Relaxed structures: I41/amd MoB(001) on P-6m2 WC(10-10)

4 cells of MoB(001) on 5 of WC(10-10), with [100] along [1-21-6]; the film is strained by +4.3% and +1.7% in the plane and −1.8% along its normal. The learned potential PET-MAD placed the film on the substrate, for up to three pairs of terminations. DFT then relaxed up to 6 Å on each side of the interface, with the rest of the substrate held and the rest of the film rigid, and the same atoms of each slab alone.

The interface (24 B, 25 C, 24 Mo and 25 W atoms), relaxed in r2SCAN+rVV10:
98
Lattice="-5.6658 2.9049 0 -2.8329 -5.8098 0 0 0 38.4" pbc="T T F"
W -5.668 -2.905 7.627
W -2.835 -2.905 7.627
W -5.668 0 7.627
W -2.835 0 7.627
W -0.002 0 7.627
C -4.253 -4.358 8.353
C -7.086 -1.453 8.353
C -4.253 -1.453 8.353
C -1.42 -1.453 8.353
C -4.253 1.452 8.353
W -2.834 -4.357 10.058
W -5.667 -1.452 10.058
W -2.834 -1.452 10.058
W -5.667 1.452 10.058
W -2.834 1.452 10.058
C -7.087 -2.905 10.914
C -4.254 -2.905 10.914
C -1.421 -2.905 10.914
C -4.254 0 10.914
C -1.421 0 10.914
W -5.666 -2.905 12.588
W -2.833 -2.905 12.588
W -5.666 0 12.588
W -2.833 0 12.588
W 0 0 12.588
C -4.249 -4.357 13.427
C -7.082 -1.452 13.427
C -4.249 -1.452 13.427
C -1.416 -1.452 13.427
C -4.249 1.452 13.427
W -5.667 -4.356 15.103
W -2.833 -4.356 15.097
W -5.666 -1.454 15.097
W -2.832 -1.454 15.103
W -5.666 1.452 15.103
C -7.087 -2.908 15.926
C -4.249 -2.905 15.946
C -7.078 0.003 15.926
C -4.258 -0.001 15.942
C -1.407 0.001 15.942
W -5.664 -2.907 17.605
W -2.834 -2.903 17.605
W -5.666 0.006 17.612
W -2.833 0 17.598
W -5.666 2.899 17.612
C -7.082 -1.452 18.255
C -4.218 -4.386 18.459
C -1.453 -1.477 18.464
C -4.281 -1.423 18.459
C -4.212 1.476 18.465
B -3.585 -5.049 19.813
B -6.398 -3.671 19.808
B -2.104 -2.136 19.808
B -4.918 -0.759 19.812
Mo -4.252 -2.905 20.214
Mo -5.668 1.452 20.213
Mo -7.085 -1.45 20.316
Mo -2.837 0.003 20.454
Mo -3.524 -5.068 22.118
Mo -6.386 -3.612 22.116
Mo -2.119 -2.195 22.116
Mo -4.981 -0.74 22.117
B -4.252 -2.904 22.771
B -7.085 -1.451 22.829
B -2.836 0.001 22.819
B -5.669 1.453 22.766
B -2.842 -3.63 23.821
B -5.663 -2.178 23.821
B -1.415 -0.724 23.808
B -4.258 0.727 23.808
Mo -4.966 -4.349 24.503
Mo -7.791 -2.918 24.505
Mo -3.539 -1.459 24.503
Mo -6.38 0.015 24.505
Mo -2.836 -3.63 26.263
Mo -5.669 -2.177 26.263
Mo -1.42 -0.725 26.263
Mo -4.253 0.728 26.263
B -4.96 -4.357 26.934
B -7.793 -2.905 26.934
B -3.544 -1.453 26.934
B -6.377 0 26.934
B -4.252 -2.906 28.025
B -7.085 -1.453 28.025
B -2.836 -0.001 28.025
B -5.669 1.452 28.025
Mo -3.543 -5.084 28.617
Mo -6.376 -3.631 28.617
Mo -2.126 -2.179 28.617
Mo -4.959 -0.726 28.617
Mo -4.252 -2.903 30.493
Mo -7.085 -1.451 30.493
Mo -2.836 0.001 30.493
Mo -5.669 1.454 30.493
B -3.541 -5.081 30.816
B -6.374 -3.628 30.816
B -2.125 -2.176 30.816
B -4.958 -0.724 30.816

The strained slab of I41/amd MoB(001) alone (24 B and 24 Mo atoms), relaxed in r2SCAN+rVV10:
48
Lattice="-5.6658 2.9049 0 -2.8329 -5.8098 0 0 0 24" pbc="T T F"
B -3.547 -5.083 6.527
B -6.38 -3.63 6.527
B -2.131 -2.178 6.527
B -4.964 -0.726 6.527
Mo -4.256 -2.904 6.911
Mo -7.089 -1.452 6.911
Mo -2.839 0.001 6.911
Mo -5.672 1.453 6.911
Mo -3.547 -5.083 8.748
Mo -6.38 -3.63 8.748
Mo -2.131 -2.178 8.748
Mo -4.964 -0.726 8.748
B -4.256 -2.904 9.38
B -7.089 -1.452 9.38
B -2.839 0.001 9.38
B -5.672 1.453 9.38
B -2.839 -3.63 10.438
B -5.672 -2.178 10.438
B -1.423 -0.725 10.438
B -4.256 0.727 10.438
Mo -4.964 -4.357 11.114
Mo -7.797 -2.904 11.114
Mo -3.547 -1.452 11.114
Mo -6.38 0.001 11.114
Mo -2.839 -3.63 12.872
Mo -5.672 -2.178 12.872
Mo -1.423 -0.725 12.872
Mo -4.256 0.727 12.872
B -4.964 -4.358 13.543
B -7.797 -2.905 13.543
B -3.547 -1.453 13.543
B -6.38 0 13.543
B -4.255 -2.906 14.635
B -7.088 -1.453 14.635
B -2.839 -0.001 14.635
B -5.672 1.451 14.635
Mo -3.546 -5.084 15.227
Mo -6.379 -3.632 15.227
Mo -2.13 -2.179 15.227
Mo -4.962 -0.727 15.227
Mo -4.255 -2.904 17.102
Mo -7.088 -1.451 17.102
Mo -2.839 0.001 17.102
Mo -5.672 1.454 17.102
B -3.545 -5.081 17.425
B -6.378 -3.629 17.425
B -2.128 -2.176 17.425
B -4.961 -0.724 17.425
